Relaxed structures from a DFT study of a vacancy of P in InP (F-43m)

They can include metastable forms, forms that only their symmetry keeps from distorting, and reference structures, such as a clean host or a free molecule. Many lattices were held, and may come from another functional. Learned potentials proposed many of the starting structures, and made any amorphous part.

A supercell with the defect (108 In and 107 P atoms, charge +3), relaxed in r2SCAN:
215
Lattice="0 0 17.7201 0 17.7203 0 -17.7203 0 0" pbc="T T T"
In -14.719 2.906 0.012
In -8.869 2.95 0.007
In -11.791 5.891 0.014
In -8.883 8.873 0.013
In -11.806 11.819 0.007
In -5.954 11.862 0.009
In -14.76 14.774 0.007
In -8.87 14.774 0.01
In -2.968 14.789 0.013
In -17.707 17.696 0.014
In -11.806 17.71 0.01
In -5.909 17.71 0.006
In -17.397 5.578 0.324
In -3.284 9.185 0.323
P -16.241 1.473 1.479
P -10.336 1.474 1.48
P -4.436 1.472 1.483
P -13.288 4.428 1.48
P -7.387 4.424 1.484
P -1.522 4.396 1.511
P -4.462 7.337 1.511
P -16.212 7.426 1.508
P -10.336 7.382 1.487
P -13.285 10.342 1.483
P -7.384 10.338 1.477
P -1.433 10.366 1.507
P -16.237 13.294 1.483
P -10.337 13.292 1.483
P -4.43 13.291 1.478
P -13.287 16.242 1.483
P -7.385 16.243 1.48
P -1.478 16.243 1.486
In -17.708 2.906 3.001
In -11.807 2.943 2.961
In -5.91 2.949 2.959
In -14.72 5.896 3.001
In -8.867 5.898 2.962
In -2.941 5.917 3.02
In -0.009 8.85 3.017
In -11.805 8.866 2.96
In -5.954 8.869 3.001
In -14.763 11.817 2.958
In -8.864 11.823 2.963
In -2.962 11.86 3
In -17.713 14.774 2.96
In -11.811 14.768 2.961
In -5.915 14.771 2.959
In -14.755 17.714 2.965
In -8.861 17.718 2.96
In -2.961 17.713 2.962
P -13.287 1.476 4.433
P -7.382 1.476 4.43
P -1.489 1.46 4.448
P -16.241 4.428 4.432
P -10.338 4.425 4.434
P -4.434 4.425 4.434
P -13.273 7.396 4.448
P -7.4 7.37 4.449
P -16.237 10.342 4.435
P -10.337 10.343 4.433
P -4.43 10.338 4.431
P -13.29 13.29 4.43
P -7.383 13.292 4.432
P -1.463 13.307 4.448
P -16.237 16.242 4.433
P -10.335 16.243 4.432
P -4.435 16.241 4.433
P -1.475 7.384 4.473
In -5.913 -0.001 5.908
In -14.759 2.943 5.913
In -8.86 2.946 5.908
In -2.959 2.948 5.915
In -17.706 5.891 5.93
In -11.804 5.9 5.916
In -5.911 5.899 5.915
In -14.76 8.866 5.915
In -8.87 8.87 5.915
In -2.968 8.873 5.929
In -17.714 11.819 5.914
In -11.811 11.821 5.908
In -5.915 11.819 5.91
In -14.759 14.768 5.91
In -8.864 14.768 5.908
In -2.96 14.777 5.916
In -17.71 17.71 5.914
In -11.811 17.715 5.909
P -16.24 1.474 7.384
P -10.337 1.475 7.383
P -4.434 1.474 7.384
P -13.286 4.424 7.382
P -7.386 4.425 7.384
P -1.478 4.421 7.385
P -16.234 7.382 7.384
P -10.336 7.384 7.384
P -4.438 7.381 7.384
P -13.287 10.343 7.383
P -7.386 10.341 7.383
P -1.478 10.346 7.384
P -16.237 13.292 7.384
P -10.336 13.292 7.384
P -4.435 13.293 7.381
P -13.288 16.243 7.385
P -7.385 16.243 7.383
P -1.475 16.244 7.384
In -2.968 5.892 8.841
In -17.707 8.873 8.837
In -5.91 8.866 8.849
In -11.812 2.946 8.86
In -5.915 2.945 8.855
In -17.713 2.95 8.851
In -14.758 5.898 8.853
In -8.869 5.898 8.851
In -11.806 8.87 8.85
In -14.757 11.822 8.856
In -8.861 11.821 8.859
In -2.962 11.822 8.853
In -17.71 14.774 8.85
In -11.812 14.768 8.856
In -5.913 14.768 8.859
In -14.76 17.718 8.859
In -8.863 17.718 8.857
In -2.961 17.712 8.851
P -13.29 1.476 10.338
P -7.385 1.475 10.335
P -1.46 1.459 10.32
P -16.236 4.423 10.333
P -10.336 4.425 10.335
P -4.432 4.427 10.338
P -13.271 7.37 10.32
P -7.402 7.399 10.318
P -1.477 7.383 10.297
P -16.243 10.337 10.336
P -10.337 10.341 10.334
P -4.437 10.344 10.331
P -13.288 13.292 10.337
P -7.383 13.291 10.336
P -1.49 13.309 10.32
P -16.24 16.243 10.335
P -10.337 16.243 10.335
P -4.435 16.245 10.333
In -0.009 5.915 11.75
In -2.945 8.851 11.749
In -11.812 -0.001 11.807
In -14.761 2.949 11.81
In -8.865 2.944 11.805
In -2.961 2.906 11.766
In -11.805 5.899 11.809
In -5.955 5.898 11.765
In -14.72 8.869 11.767
In -8.871 8.866 11.81
In -11.81 11.819 11.805
In -5.912 11.82 11.808
In -17.711 11.862 11.766
In -14.761 14.771 11.805
In -8.861 14.768 11.806
In -2.961 14.777 11.807
In -17.714 17.71 11.811
In -5.915 17.715 11.805
P -16.237 1.472 13.284
P -10.337 1.474 13.286
P -4.432 1.478 13.288
P -13.286 4.425 13.286
P -7.382 4.428 13.288
P -1.432 4.398 13.259
P -16.21 7.337 13.258
P -10.336 7.381 13.282
P -4.463 7.43 13.257
P -13.289 10.338 13.289
P -7.389 10.344 13.283
P -1.524 10.372 13.257
P -16.242 13.291 13.289
P -10.339 13.293 13.285
P -4.437 13.296 13.283
P -13.287 16.241 13.285
P -7.387 16.245 13.285
P -1.479 16.244 13.282
In -3.278 5.584 14.442
In -17.397 9.185 14.437
In -11.805 2.948 14.761
In -5.954 2.906 14.758
In -0.009 2.889 14.775
In -14.7 5.918 14.779
In -8.879 5.892 14.752
In -11.791 8.873 14.752
In -5.972 8.851 14.775
In -8.867 11.822 14.758
In -14.721 11.86 14.758
In -2.944 11.882 14.776
In -17.707 14.789 14.752
In -11.804 14.777 14.76
In -5.913 14.777 14.759
In -14.758 17.713 14.759
In -8.869 17.712 14.759
In -2.968 17.702 14.752
P -1.476 1.436 16.244
P -13.272 1.46 16.231
P -16.209 4.396 16.199
P -10.336 4.421 16.242
P -13.247 7.384 16.245
P -7.423 7.383 16.243
P -10.336 10.346 16.242
P -4.463 10.372 16.196
P -7.401 13.31 16.23
P -1.476 13.332 16.244
P -16.234 16.243 16.242
P -10.337 16.244 16.245
P -4.438 16.244 16.241
P -7.4 1.459 16.259
P -4.461 4.398 16.288
P -16.213 10.366 16.287
P -13.273 13.307 16.256
In -2.945 2.889 17.711
In -5.971 5.915 17.711
In -14.703 8.85 17.711
In -0.009 11.877 17.711
